Relaxed structures: amorphous SiO2/HfO2 with an oxide layer of 50% Li and 50% Nd

Each slab has the added oxide between SiO2 below and HfO2 above. Learned potentials melted, quenched and relaxed it. DFT then relaxed only its middle, for up to 12 steps.

A slab (Hf24Li4Nd4O104Si24), relaxed in r2SCAN:
160
Lattice="10.5 0 0 0 10.5 0 0 0 28" pbc="T T F"
O 6.726 3.791 5.024
O 4.233 2.712 5.094
O 1.91 1.123 5.483
O 9.252 4.657 5.52
Si 5.255 3.833 5.709
O 4.84 5.424 5.688
O 0.233 6.815 5.837
O 0.331 9.541 5.859
Si 3.357 1.663 6.01
Si 7.985 3.82 6.052
O 4.16 0.255 6.238
O 8.543 8.26 6.313
O 8.288 2.269 6.37
Si 10.364 5.351 6.475
Si 10.164 8.204 6.472
Si 1.011 0.326 6.585
O 1.026 4.237 6.618
O 6.202 9.382 6.712
O 4.175 7.852 6.844
Si 4.406 6.244 7.053
Si 4.647 9.438 7.091
O 10.489 1.35 7.29
O 2.946 2.609 7.291
O 5.408 3.419 7.306
O 7.623 4.59 7.442
O 3.037 5.492 7.444
Si 7.622 9.087 7.365
Si 8.918 1.454 7.609
Si 2.288 4.052 7.619
O 8.337 10.475 7.702
O 1.908 10.267 7.809
O 9.9 5.67 8.008
O 10.433 8.205 8.086
Si 6.268 4.406 8.295
O 5.475 5.844 8.262
O 4.267 9.809 8.632
O 7.386 8.302 8.751
O 8.599 2.178 9.006
Si 10.288 6.881 9.013
Si 2.873 10.464 9.116
O 1.987 3.836 9.213
O 3.185 1.467 9.608
O 6.648 3.923 9.78
O 1.083 6.587 9.945
O 9.035 6.982 10.064
Si 8.01 3.07 10.223
Si 2.372 2.696 10.321
Si 7.911 8.15 10.276
O 2.281 9.623 10.351
O 9.139 4.156 10.636
O 8.579 9.469 10.806
O 1.142 2.034 11.1
Li 6.833 5.472 11.112
O 6.67 7.513 11.203
O 7.702 2.089 11.411
O 3.47 3.344 11.413
Nd 9.585 0.734 11.628
Si 1.206 6.499 11.578
O 4.138 8.31 11.75
O 4.968 5.702 11.771
Si 2.682 9.057 11.822
O 2.412 5.558 12.076
O 1.514 7.981 12.138
Si 9.334 4.668 12.194
O 10.353 5.926 12.221
Si 5.333 7.296 12.164
Si 3.748 4.693 12.321
Li 2.091 1.599 12.641
O 7.863 5.106 12.677
O 2.674 10.254 12.902
Li 6.938 1.693 13.038
O 10.019 3.455 13.045
O 8.061 0.302 13.439
O 0.07 10.383 13.627
O 4.157 4.309 13.809
O 5.586 7.315 13.757
O 6.387 2.764 14.434
Si 9.184 0.009 14.509
O 1.787 2.014 14.532
Nd 6.619 5.007 14.573
Hf 0.396 3.565 14.828
Hf 1.797 10.343 14.825
O 1.218 5.417 14.871
O 2.003 8.224 14.937
O 9.469 1.462 15.327
Nd 4.298 2.321 15.296
Li 7.951 2.597 15.443
O 3.616 0.072 15.511
O 9.002 4.337 15.468
O 9.121 9.255 15.515
Si 1.643 6.792 15.608
Nd 4.653 8.431 15.738
O 2.988 6.537 16.541
O 6.106 9.785 16.656
O 3.074 3.586 16.824
O 5.698 3.722 16.794
O 5.706 6.496 16.755
O 0.55 7.037 16.838
O 0.869 10.45 16.824
O 0.426 3.279 16.951
O 8.499 6.695 17.053
Hf 9.822 1.417 17.335
Hf 9.353 4.856 17.439
Hf 4.253 5.112 17.372
Hf 9.44 8.507 17.352
O 8.378 2.83 17.602
O 8.621 0.005 17.86
O 2.856 8.598 18.324
Hf 1.87 3.28 18.485
Hf 6.665 3.304 18.533
Hf 6.869 6.782 18.488
Hf 6.687 10.048 18.472
O 2.906 1.53 18.559
Hf 1.768 6.942 18.581
Hf 1.929 10.342 18.605
O 7.91 4.986 18.787
O 2.827 5.161 18.828
O 8.024 8.4 18.767
O 5.924 1.471 18.932
O 0.286 5.08 18.902
O 0.4 1.549 19.024
O 5.448 5.026 19.031
O 5.556 8.405 19.029
O 0.322 8.526 18.962
O 1.489 3.274 20.655
O 6.739 3.277 20.654
O 1.486 6.764 20.656
O 6.737 6.767 20.656
O 1.484 10.265 20.652
O 6.734 10.27 20.651
O 9.46 3.268 20.849
O 4.206 10.263 20.849
O 9.458 10.268 20.843
O 4.211 3.267 20.855
O 4.209 6.765 20.855
O 9.459 6.767 20.852
Hf 0.072 1.518 21.134
Hf 5.32 1.515 21.136
Hf 0.075 5.017 21.139
Hf 5.325 5.017 21.142
Hf 0.071 8.517 21.135
Hf 5.32 8.514 21.138
Hf 2.736 3.264 22.242
Hf 7.987 3.266 22.238
Hf 2.735 6.762 22.243
Hf 7.987 6.767 22.241
Hf 2.734 10.261 22.239
Hf 7.986 10.267 22.234
O 1.438 1.518 22.608
O 6.689 1.52 22.608
O 1.442 5.017 22.616
O 6.692 5.02 22.617
O 1.438 8.514 22.611
O 6.69 8.521 22.609
O 3.879 1.509 22.661
O 9.131 1.515 22.659
O 3.884 5.012 22.668
O 9.134 5.015 22.662
O 3.879 8.514 22.666
O 9.131 8.52 22.66

A slab (Hf24Li4Nd4O104Si24), relaxed in r2SCAN:
160
Lattice="10.5 0 0 0 10.5 0 0 0 29" pbc="T T F"
O 2.177 1.953 5.221
O 4.917 3.121 5.483
O 10.025 1.533 5.639
O 7.594 2.522 5.735
O 1.139 9.95 5.741
O 7.888 10.375 5.868
Si 1.027 1.058 5.999
Si 3.613 2.255 5.994
O 4.228 0.771 6.168
Si 8.544 1.323 6.284
Si 6.32 3.353 6.32
O 6.665 4.953 6.327
O 7.317 7.693 6.265
O 0.892 7.412 6.479
O 9.104 5.886 6.601
O 3.289 8.769 6.619
O 0.946 4.78 6.822
Si 1.653 8.799 6.788
Si 7.544 6.204 6.907
Si 7.343 9.203 6.868
Si 0.102 6.146 7.129
Si 4.272 9.977 7.137
O 3.107 3.1 7.294
O 5.803 9.532 7.26
O 1.308 1.248 7.605
O 6.145 2.661 7.798
Si 2.081 4.221 7.829
O 8.712 1.345 7.928
O 8.376 9.32 8.148
O 3.034 5.487 8.185
O 1.35 9.315 8.33
O 3.615 0.023 8.522
O 7.179 6.339 8.486
Si 2.012 0.276 8.716
O 10.498 6.438 8.709
Si 8.544 0.18 9.052
O 1.449 3.587 9.18
O 4.706 7.301 9.245
Si 6.106 3.431 9.277
Si 3.984 5.948 9.424
O 7.572 4.112 9.488
O 4.887 4.513 9.586
O 9.926 0.207 9.815
O 7.157 0.295 9.849
Si 7.487 5.711 9.954
Li 4.721 8.769 10.233
O 1.793 0.563 10.317
Si 10.359 6.373 10.293
O 5.875 2.443 10.575
O 8.792 6.477 10.571
Si 0.977 3.583 10.702
O 0.265 4.976 11.026
O 3.123 6.053 10.952
O 0.801 7.481 10.976
Si 0.253 0.77 11.137
Si 6.346 0.964 11.063
O 10.442 2.393 11.063
O 6.589 5.677 11.261
O 4.997 0.134 11.364
O 3.092 8.673 11.446
O 2.258 3.368 11.723
Si 2.252 7.299 11.72
O 9.803 10.35 12.131
O 7.363 8.859 12.233
O 7.395 0.948 12.3
Hf 3.264 10.451 12.286
Nd 4.87 4.743 12.428
O 1.398 0.991 12.602
Si 8.293 10.13 12.682
Li 7.801 5.309 12.816
Si 2.096 2.434 13.072
O 5.501 6.967 13.123
O 1.968 7.228 13.307
O 3.591 1.887 13.386
Si 6.886 7.782 13.409
O 6.711 3.905 13.611
O 8.198 6.899 13.756
O 3.633 9.87 14.127
O 1.357 3.221 14.232
O 8.652 9.821 14.22
O 3.654 5.289 14.33
Li 10.005 3.689 14.441
O 8.674 2.268 14.464
Si 7.096 2.73 14.635
O 6.03 1.5 14.661
O 6.366 8.638 14.72
Nd 4.06 7.578 14.85
Nd 10.173 7.636 14.777
O 0.149 5.448 14.987
Hf 2.004 4.936 15.334
Hf 4.261 0.939 15.356
Hf 9.368 0.646 15.574
O 0.257 9.724 15.866
O 3.708 2.707 16.1
O 7.064 3.14 16.237
O 2.239 6.813 16.371
Hf 6.93 8.814 16.636
O 5.486 10.334 16.646
O 0.109 1.868 16.679
O 5.506 7.162 16.704
O 8.115 0.022 16.895
O 8.605 7.656 16.9
O 3.097 0.032 17.084
Li 6.71 1.278 17.124
O 1.936 4.385 17.292
O 9.162 4.95 17.497
Hf 0.198 3.381 17.948
Hf 3.764 3.369 17.927
Hf 7.42 4.022 17.921
Nd 1.003 10.405 17.899
O 5.42 4.593 17.962
O 8.82 2.543 18.444
Hf 2 6.844 18.39
Hf 4.498 10.076 18.437
O 5.165 1.786 18.474
Hf 9.227 6.752 18.548
O 0.381 8.072 18.468
O 1.922 2.188 18.554
Hf 5.289 6.764 18.608
O 6.128 8.73 18.603
O 3.527 8.202 18.65
O 0.385 5.589 19.093
O 3.53 5.606 19.085
O 7.288 5.939 19.062
O 7.11 3.387 19.951
O 3.695 3.193 20.127
O 0.163 3.261 20.062
O 3.697 0.509 20.184
O 0.145 0.759 20.238
O 7.185 0.898 20.344
Hf 5.492 2.213 20.512
Hf 8.864 2.195 20.494
Hf 1.894 2.271 20.577
O 1.913 6.673 20.883
O 5.415 6.673 20.878
O 8.928 6.669 20.882
Hf 0.185 5.136 21.082
Hf 3.685 5.139 21.08
Hf 7.19 5.137 21.08
O 5.424 9.245 21.548
O 8.934 4.146 21.587
O 1.934 4.15 21.579
O 5.435 4.153 21.577
O 1.918 9.244 21.56
O 8.918 9.24 21.563
Hf 0.164 10.342 22.107
Hf 3.665 10.345 22.097
Hf 7.167 10.344 22.109
O 1.924 1.18 22.262
O 5.423 1.18 22.264
O 8.925 1.176 22.28
Hf 1.921 7.576 22.689
Hf 5.422 7.581 22.683
Hf 8.924 7.572 22.69
O 0.175 6.322 22.827
O 3.675 6.325 22.821
O 7.175 6.327 22.818
O 0.17 8.762 23.409
O 3.677 8.767 23.4
O 7.164 8.765 23.409

A slab (Hf24Li4Nd4O104Si24), relaxed in r2SCAN:
160
Lattice="10.5 0 0 0 10.5 0 0 0 28" pbc="T T F"
O 7.251 0.693 5.044
O 4.544 0.043 5.128
O 0.292 7.362 5.075
O 1.915 9.595 5.199
O 9.718 9.804 5.16
O 3.735 7.748 5.269
O 5.562 2.706 5.517
O 0.119 4.393 5.492
Si 0.486 8.895 5.644
Si 3.477 9.357 5.65
Si 5.759 1.071 5.681
Si 8.717 0.44 5.776
O 9.642 1.796 5.774
O 4.323 5.068 5.774
Si 0.344 5.976 5.971
Si 3.5 6.407 6.231
Si 5.507 4.121 6.389
O 1.92 6.02 6.449
Si 10.071 3.192 6.486
O 6.832 5.11 6.521
O 9.479 6.137 6.901
O 8.28 10.356 7.247
O 5.866 0.78 7.277
O 8.721 3.647 7.251
O 0.529 8.757 7.278
O 3.595 9.379 7.278
Si 8.234 5.179 7.388
O 0.654 3.058 7.703
O 4.152 6.838 7.658
O 6.113 8.684 7.663
O 5.189 3.599 7.897
Si 6.819 10.139 7.93
Si 4.563 8.34 8.082
O 0.574 0.648 8.274
Si 0.458 9.596 8.65
Si 0.855 2.07 8.934
O 8.114 5.517 8.914
O 7.079 0.138 9.454
Si 5.259 3.841 9.505
O 9.678 9.089 9.547
O 1.772 9.29 9.549
O 2.337 2.022 9.58
O 4.298 8.464 9.659
O 5.843 5.328 9.949
O 5.97 2.504 10.043
O 10.365 2.583 10.113
O 3.844 3.931 10.348
Si 7.403 5.797 10.308
Si 2.884 8.604 10.462
O 0.412 5.142 10.632
Si 6.678 1.155 10.656
O 7.854 7.296 10.696
O 2.382 7.085 10.828
Si 2.936 2.697 10.924
Si 9.082 8.433 10.969
Li 4.183 5.904 11.247
Si 0.251 3.654 11.27
O 7.826 4.702 11.41
O 5.699 0.223 11.528
Si 1.004 6.412 11.499
O 7.809 1.883 11.603
O 10.372 7.564 11.555
O 3.23 9.529 11.735
O 3.707 1.686 11.872
O 1.727 3.257 11.859
O 8.566 9.483 12.02
Si 4.264 0.172 12.295
Si 8.076 3.354 12.323
O 9.723 3.453 12.496
O 4.979 6.242 12.79
O 1.422 5.89 12.935
Li 6.821 5.529 13.505
O 7.258 3.548 13.655
O 4.417 0.153 13.844
Nd 8.566 10.337 14.225
O 3.933 4.347 14.259
Si 4.559 5.896 14.299
O 0.088 9.539 14.371
Nd 4.946 2.283 14.591
Nd 1.195 7.67 14.551
Nd 1.654 4.118 14.723
Li 1.19 0.578 14.843
O 9.907 1.555 15.125
O 6.005 6.085 15.09
O 3.295 6.645 15.077
O 10.401 5.93 15.244
O 6.932 1.38 15.336
Li 8.285 2.815 15.32
O 2.613 1.993 15.39
O 8.3 7.568 16.799
O 4.903 2.459 16.887
O 1.8 4.895 16.854
O 8.175 5.04 16.932
O 1.306 7.542 16.902
O 8.331 10.234 16.86
O 1.399 10.355 16.875
O 4.831 7.731 16.974
O 4.777 0.024 17.101
Hf 10.056 0.984 17.059
O 4.776 5.183 17.113
Hf 9.877 6.353 17.106
Hf 6.485 6.455 17.101
Hf 3.038 1.243 17.279
Hf 6.603 1.185 17.325
Hf 3.18 6.525 17.262
O 8.559 2.302 17.461
O 0.886 2.334 17.653
Hf 4.837 3.811 18.524
Hf 1.308 9.025 18.483
Hf 8.322 8.955 18.473
Hf 4.832 9.07 18.509
Hf 1.499 3.937 18.575
Hf 8.155 3.908 18.568
O 3.143 2.69 18.709
O 10.053 7.834 18.664
O 3.052 7.948 18.736
O 6.595 7.895 18.675
O 6.515 2.673 18.783
O 10.093 4.934 18.801
O 10.075 10.417 18.927
O 6.566 5.221 18.957
O 3.091 5.257 19.029
O 6.643 10.402 18.965
O 2.987 10.451 18.983
O 1.328 4.035 20.647
O 4.828 4.033 20.645
O 8.325 4.035 20.648
O 1.33 9.285 20.644
O 4.827 9.282 20.646
O 8.325 9.285 20.643
O 1.328 1.312 20.84
O 4.827 1.309 20.841
O 8.327 1.311 20.839
O 1.327 6.56 20.838
O 4.827 6.557 20.84
O 8.326 6.559 20.84
Hf 3.076 0.194 21.131
Hf 6.576 0.194 21.13
Hf 10.077 0.197 21.127
Hf 3.076 5.444 21.129
Hf 6.576 5.444 21.131
Hf 10.076 5.445 21.131
Hf 1.328 2.78 22.231
Hf 4.828 2.779 22.229
Hf 8.327 2.78 22.231
Hf 1.328 8.03 22.227
Hf 4.827 8.028 22.229
Hf 8.327 8.03 22.227
O 3.078 4.071 22.602
O 6.575 4.071 22.603
O 10.077 4.073 22.604
O 3.076 9.321 22.603
O 6.577 9.321 22.602
O 10.076 9.323 22.597
O 3.077 1.63 22.658
O 6.578 1.63 22.657
O 10.077 1.632 22.655
O 3.076 6.88 22.654
O 6.577 6.88 22.656
O 10.077 6.883 22.655

A slab (Hf24Li4Nd4O104Si24), relaxed in r2SCAN:
160
Lattice="10.5 0 0 0 10.5 0 0 0 28" pbc="T T F"
O 6.674 5.241 5.27
O 9.338 4.465 5.411
O 5.724 2.921 5.514
O 8.583 6.984 5.499
O 5.652 0.36 5.644
O 3.814 4.537 5.725
O 0.122 8.522 5.742
O 7.84 9.416 5.738
O 0.932 2.723 5.787
Si 8.158 5.497 5.9
O 5.369 8.294 5.89
O 1.144 0.239 5.985
Si 5.435 4.437 5.969
O 3.397 1.702 6.077
O 3.029 6.829 6.106
Si 9.041 8.372 6.156
Si 5.002 1.686 6.26
Si 6.322 9.556 6.304
Si 0.051 3.935 6.364
Si 1.845 1.586 6.487
O 1.177 5.092 6.587
O 2.973 9.179 6.631
Si 1.333 9.261 6.588
Si 2.759 5.348 6.688
Si 4.019 7.942 6.722
O 5.596 4.886 7.531
O 8.157 5.403 7.527
O 5.412 1.902 7.805
O 9.838 3.473 7.759
O 8.956 8.503 7.778
O 6.14 9.698 7.922
O 1.737 1.59 8.107
O 0.969 8.95 8.145
O 4.577 7.365 8.159
O 3.217 5.222 8.271
Si 8.679 4.283 8.578
Si 4.744 5.787 8.584
O 9.903 0.354 8.84
Si 9.995 9.21 8.79
O 7.448 3.324 9.036
Si 0.692 1.423 9.418
Si 5.353 1.466 9.359
Si 5.951 9.725 9.508
O 4.497 0.058 9.654
O 9.262 5.352 9.683
Li 8.574 1.637 9.848
O 6.767 0.652 9.858
O 5.541 5.356 9.924
O 10.329 2.557 10.113
O 9.738 8.284 10.081
O 5.136 2.794 10.209
Si 6.332 3.924 10.238
O 6.131 8.373 10.308
Si 9.461 6.729 10.547
O 1.683 0.756 10.556
Li 2.785 9.5 10.579
O 2.457 7.875 11.278
O 8.051 6.825 11.368
O 0.216 6.37 11.453
O 7.092 3.929 11.6
Si 6.639 7.644 11.713
Li 0.489 3.701 11.806
Si 1.88 0.988 12.24
Si 1.591 6.953 12.181
O 5.715 6.639 12.499
O 7.133 8.971 12.53
O 3.443 1.046 12.602
O 1.284 10.043 12.713
O 0.963 2.163 12.838
O 2.222 5.644 12.887
Nd 8.052 5.102 13.29
O 10.297 4.734 13.596
O 0.89 7.659 13.635
O 9.472 9.518 13.726
Nd 4.31 5.095 13.888
Si 7.998 8.888 13.918
Si 0.576 9.273 13.919
Nd 5.018 0.82 14.28
O 8.103 7.338 14.389
O 5.215 3.042 14.455
O 8.112 3.159 14.665
Nd 10.345 2.629 14.871
O 6.443 5.388 14.917
Hf 1.004 5.725 14.89
O 7.137 9.861 14.887
O 3.667 9.552 15.023
O 3.11 6.744 15.081
O 2.192 4.123 15.159
O 1.019 9.848 15.349
Si 3.806 8.064 15.627
Hf 6.618 3.436 15.926
O 10.164 4.634 16.095
O 5.365 7.818 16.076
O 6.376 1.37 16.348
Hf 7.178 6.793 16.258
O 9.214 1.157 16.512
O 3.791 1.408 16.494
O 4.582 4.524 16.697
O 0.608 7.017 16.809
O 8.496 8.398 16.761
Hf 2.409 10.361 16.786
Hf 7.727 10.354 16.805
O 1.317 1.841 16.968
Hf 2.82 3.391 16.983
O 7.454 4.996 17.148
O 3.121 8.356 17.101
Li 2.386 6.517 17.633
O 1.645 4.666 17.932
Hf 10.104 8.272 18.002
Hf 5.144 1.365 18.15
Hf 10.171 4.879 18.058
O 0.936 9.924 18.091
O 6.2 9.986 18.087
Hf 10.288 1.221 18.204
O 6.277 3.061 18.187
O 6.407 6.95 18.194
Hf 4.9 8.333 18.28
Hf 5.607 5.013 18.363
O 9.47 3.071 18.637
O 3.739 10.221 18.635
O 8.958 10.154 18.636
O 3.738 2.895 18.727
O 3.966 6.5 18.733
O 9.273 6.578 18.736
O 5.052 1.315 20.337
O 10.304 1.324 20.341
O 5.046 4.819 20.332
O 10.297 4.833 20.338
O 5.054 8.314 20.34
O 10.306 8.338 20.349
O 2.523 1.322 20.534
O 7.773 1.323 20.537
O 2.517 4.822 20.525
O 7.769 4.828 20.532
O 2.524 8.325 20.537
O 7.775 8.327 20.544
Hf 3.633 3.073 20.814
Hf 8.883 3.077 20.818
Hf 3.637 6.571 20.815
Hf 8.887 6.577 20.828
Hf 3.639 10.072 20.82
Hf 8.892 10.077 20.832
Hf 1.05 1.326 21.926
Hf 6.299 1.32 21.925
Hf 1.049 4.825 21.922
Hf 6.295 4.821 21.92
Hf 1.055 8.327 21.932
Hf 6.3 8.319 21.928
O 2.193 3.076 22.344
O 4.998 3.072 22.291
O 7.44 3.073 22.343
O 10.249 3.084 22.292
O 2.199 6.571 22.343
O 5.002 6.564 22.294
O 10.256 6.581 22.302
O 2.198 10.077 22.349
O 5.003 10.068 22.298
O 10.255 10.085 22.313
O 7.445 6.57 22.353
O 7.445 10.073 22.355

A slab (Hf24Li4Nd4O104Si24), relaxed in r2SCAN:
160
Lattice="10.5 0 0 0 10.5 0 0 0 29" pbc="T T F"
O 9.456 5.36 5.49
O 6.75 5.894 5.511
O 4.896 7.964 5.486
O 4.37 0.25 5.786
O 0.571 7.324 5.786
O 1.628 4.806 5.872
O 4.18 5.397 5.944
O 2.514 9.02 5.887
Si 5.356 6.507 6.105
O 3.513 2.834 6.231
Si 0.357 5.767 6.225
Si 4.083 9.208 6.21
O 0.042 10.028 6.24
O 6.089 2.103 6.253
Si 8.049 5.33 6.317
Si 1.043 8.726 6.447
Si 3.06 4.377 6.545
Si 4.574 1.642 6.604
O 7.927 3.803 6.825
O 8.487 1.21 7.022
Si 7.349 2.369 7.233
Si 9.803 0.37 7.444
O 8.207 6.273 7.637
O 5.62 6.753 7.687
O 0.142 5.611 7.846
O 4.476 9.098 7.791
O 1.114 8.47 8.039
O 0.369 1.413 8.149
O 4.504 1.344 8.209
O 2.906 4.525 8.168
Si 4.758 7.742 8.625
O 9.441 9.755 8.573
O 6.78 2.412 8.77
Si 9.351 6.058 8.751
O 3.315 7.041 8.791
Si 0.017 8.71 9.197
Si 2.846 5.575 9.385
Si 5.543 1.551 9.46
O 9.541 7.48 9.48
Si 0.869 1.835 9.646
O 2.421 2.203 9.668
O 9.248 5.114 10.049
O 6.308 0.364 10.194
O 0.053 3.088 10.242
O 1.415 5.457 10.153
O 5.329 7.775 10.18
O 1.061 8.834 10.388
O 4.039 5.439 10.494
O 4.797 2.464 10.588
O 0.576 0.691 10.768
Si 0.145 4.603 10.759
Li 6.476 9.208 10.755
Li 7.77 1.516 10.917
Si 3.251 2.43 11.089
Si 4.424 6.806 11.266
O 3.151 7.718 11.64
Si 1.654 8.286 11.756
O 2.941 1.038 11.93
O 2.614 3.584 11.951
Si 1.421 0.548 12.182
O 0.619 7.182 12.226
O 0.045 4.741 12.41
O 5.199 6.474 12.601
O 8.218 1.785 12.722
O 1.611 9.539 12.759
O 7.587 7.023 13.059
O 9.174 9.097 13.209
O 0.556 1.332 13.281
O 6.798 4.374 13.255
Si 0.463 6.058 13.339
Si 6.45 5.912 13.478
Hf 9.162 0.45 13.945
O 4.935 2.172 13.903
Si 8.656 7.794 13.999
Hf 6.908 2.477 14.055
Nd 1.736 3.322 14.12
O 1.729 5.756 14.233
O 9.807 6.641 14.345
O 7.257 0.542 14.773
O 3.734 4.24 15.102
O 6.163 6.127 15.063
Si 4.349 2.772 15.288
O 8.217 8.213 15.49
O 8.017 3.363 15.625
O 9.884 0.882 15.668
O 0.291 3.608 15.783
O 4.19 8.459 15.752
O 3.137 1.886 15.905
Li 2.646 9.53 16.026
Nd 3.268 6.41 16.053
Nd 6.2 9.279 16.134
O 5.694 2.838 16.222
Hf 6.713 4.825 16.502
Hf 9.546 2.528 16.683
Nd 10.054 7.194 16.889
O 1.322 8.601 16.99
O 5.003 5.476 17.406
O 1.402 5.836 17.407
O 8.2 5.752 17.426
O 4.812 0.403 17.593
O 8.037 0.937 17.713
O 1.327 0.676 17.811
Hf 3.006 1.701 18.008
Hf 6.259 1.801 18.113
O 6.936 3.682 18.369
O 6.526 8.963 18.477
O 9.748 3.441 18.605
O 9.715 8.698 18.628
O 1.917 3.139 18.739
O 4.581 2.847 18.811
Hf 1.198 9.494 18.794
O 3.089 8.605 19.009
Hf 1.303 4.929 19.113
Hf 8.328 10.032 19.2
Li 0.454 2.045 19.326
Hf 4.9 4.757 19.27
Hf 8.405 4.838 19.255
Hf 4.695 9.626 19.3
O 3.214 0.593 19.727
O 3.123 5.626 19.709
O 10.07 5.917 19.701
O 10.013 0.51 19.782
O 6.487 0.702 19.794
O 6.578 5.764 19.813
O 1.305 4.584 21.384
O 4.812 4.585 21.386
O 8.306 4.581 21.388
O 1.305 9.834 21.384
O 4.815 9.834 21.385
O 8.306 9.832 21.388
O 1.304 1.858 21.577
O 4.807 1.859 21.579
O 8.304 1.857 21.585
O 1.307 7.109 21.576
O 4.809 7.109 21.58
O 8.307 7.108 21.582
Hf 3.057 0.745 21.868
Hf 6.556 0.742 21.873
Hf 10.054 0.743 21.871
Hf 3.057 5.995 21.868
Hf 6.558 5.992 21.872
Hf 10.056 5.993 21.87
Hf 1.306 3.329 22.966
Hf 4.807 3.329 22.968
Hf 8.306 3.328 22.971
Hf 1.308 8.579 22.967
Hf 4.81 8.579 22.969
Hf 8.309 8.578 22.971
O 3.055 4.621 23.338
O 6.556 4.619 23.345
O 10.055 4.621 23.342
O 3.058 9.871 23.337
O 6.557 9.869 23.347
O 10.057 9.871 23.343
O 3.055 2.181 23.392
O 6.553 2.178 23.398
O 10.057 2.18 23.395
O 3.057 7.431 23.393
O 6.558 7.428 23.398
O 10.06 7.43 23.394

A slab (Hf24Li4Nd4O104Si24), relaxed in r2SCAN:
160
Lattice="10.5 0 0 0 10.5 0 0 0 28" pbc="T T F"
O 3.771 7.743 5.032
O 9.585 5.311 5.136
O 9.933 0.17 5.311
O 9.465 2.635 5.259
O 1.26 6.575 5.31
O 5.697 9.625 5.313
O 1.648 9.165 5.41
O 7.476 1.032 5.673
Si 2.315 7.725 5.729
O 9.752 8.157 5.689
O 6.062 6.858 5.804
Si 5.131 8.196 5.819
Si 10.224 6.617 5.874
Si 9.016 1.282 6.027
O 4.958 1.707 6.01
Si 0.182 9.459 6.026
Si 6.038 0.501 6.136
Si 9.757 3.975 6.064
O 5.662 4.224 6.378
O 0.708 3.971 6.781
Si 4.71 3.021 6.948
O 3.136 3.356 6.976
Si 5.891 5.716 6.978
O 8.655 4.036 7.253
O 2.402 7.455 7.339
O 9.818 6.382 7.446
O 4.741 8.423 7.39
O 9.345 1.273 7.647
O 0.458 9.829 7.602
O 6.136 0.165 7.696
Si 1.774 3.389 7.846
O 4.539 5.926 7.869
O 7.151 5.95 7.967
Si 8.667 5.42 8.087
Si 3.788 7.325 8.146
O 1.317 1.88 8.277
Si 0.189 0.711 8.436
O 5.104 2.772 8.492
O 1.931 4.296 9.183
Si 6.067 10.393 9.264
O 8.985 5.014 9.614
O 3.636 7.672 9.715
O 6.964 9.162 9.709
O 4.477 10.193 9.702
O 10.336 0.29 9.914
O 6.494 1.269 10.045
Si 5.649 2.64 10.017
O 6.555 3.861 10.58
Si 3.898 9.032 10.647
Si 1.879 4.512 10.797
O 9.6 2.588 10.868
Si 9.445 4.203 10.941
O 4.452 2.636 11.088
O 2.374 9.336 11.227
Si 9.796 0.999 11.262
O 0.363 4.893 11.276
O 2.819 5.616 11.443
Li 4.495 6.531 11.378
O 2.003 3.098 11.607
Li 1.803 7.281 11.616
O 6.359 6.24 11.697
Nd 7.17 8.4 11.745
O 4.865 8.567 11.823
O 8.516 0.266 11.886
Si 6.786 4.725 11.957
O 8.44 4.629 12.155
O 0.546 0.592 12.289
Si 3.372 2.535 12.275
Si 1.999 10.385 12.441
O 3.196 0.946 12.528
O 0.786 6.987 13.052
O 6.252 4.164 13.384
O 8.823 8.233 13.424
O 3.625 3.288 13.664
O 2.068 9.545 13.814
O 9.674 2.535 13.959
Nd 1.539 4.908 14.042
Si 10.091 7.426 14.019
Nd 8.816 0.458 14.167
Li 5.42 2.505 14.311
Li 4.68 4.842 14.346
Nd 8.254 3.881 14.738
O 9.835 6.018 14.847
O 3.28 5.955 14.931
O 6.987 1.639 14.97
O 0.21 8.393 15.241
Si 1.272 9.625 15.207
O 0.378 0.461 15.275
O 1.064 4.666 16.397
O 2.258 9.754 16.487
O 5.387 5.106 16.626
O 8.556 10.477 16.651
O 4.988 2.416 16.786
O 8.678 2.521 16.825
O 8.43 5.108 16.8
Hf 3.595 6.391 16.816
O 5.232 7.653 16.84
O 5.109 10.428 16.786
O 8.537 7.613 16.903
Hf 6.792 1.15 16.991
O 1.665 2.07 16.963
Hf 10.304 6.298 17.006
O 1.685 7.185 17.043
Hf 10.264 1.223 17.105
Hf 3.442 1.063 17.287
Hf 6.874 6.396 17.331
O 3.293 4.872 18.146
Hf 1.543 3.751 18.203
Hf 5.105 3.791 18.281
Hf 8.662 9.069 18.281
O 0.039 10.136 18.268
Hf 8.585 3.822 18.404
Hf 1.717 8.773 18.353
Hf 5.154 9.063 18.355
O 6.918 10.179 18.517
O 10.34 4.974 18.566
O 6.844 2.428 18.684
O 3.359 10.192 18.709
O 3.418 2.439 18.818
O 10.338 2.439 18.794
O 6.824 4.973 18.757
O 3.476 7.658 18.771
O 10.367 7.682 18.759
O 6.867 7.707 18.861
O 1.627 3.58 20.457
O 5.133 3.579 20.451
O 8.631 3.58 20.454
O 1.632 8.83 20.468
O 5.134 8.831 20.468
O 8.635 8.834 20.469
O 1.631 1.053 20.655
O 5.132 1.051 20.654
O 8.632 1.052 20.662
O 1.633 6.304 20.655
O 5.133 6.305 20.651
O 8.632 6.307 20.656
Hf 3.382 2.169 20.938
Hf 6.881 2.167 20.939
Hf 10.381 2.17 20.943
Hf 3.383 7.422 20.948
Hf 6.882 7.422 20.948
Hf 10.383 7.423 20.95
Hf 1.631 4.833 22.042
Hf 5.132 4.832 22.036
Hf 8.63 4.831 22.04
Hf 1.632 10.087 22.05
Hf 5.131 10.086 22.051
Hf 8.632 10.084 22.054
O 3.383 3.54 22.407
O 6.88 3.538 22.408
O 10.378 3.54 22.415
O 3.382 8.792 22.422
O 6.883 8.79 22.423
O 10.385 8.792 22.425
O 3.381 0.736 22.472
O 6.878 0.733 22.475
O 10.383 0.735 22.476
O 3.383 5.98 22.469
O 6.879 5.979 22.469
O 10.381 5.98 22.47
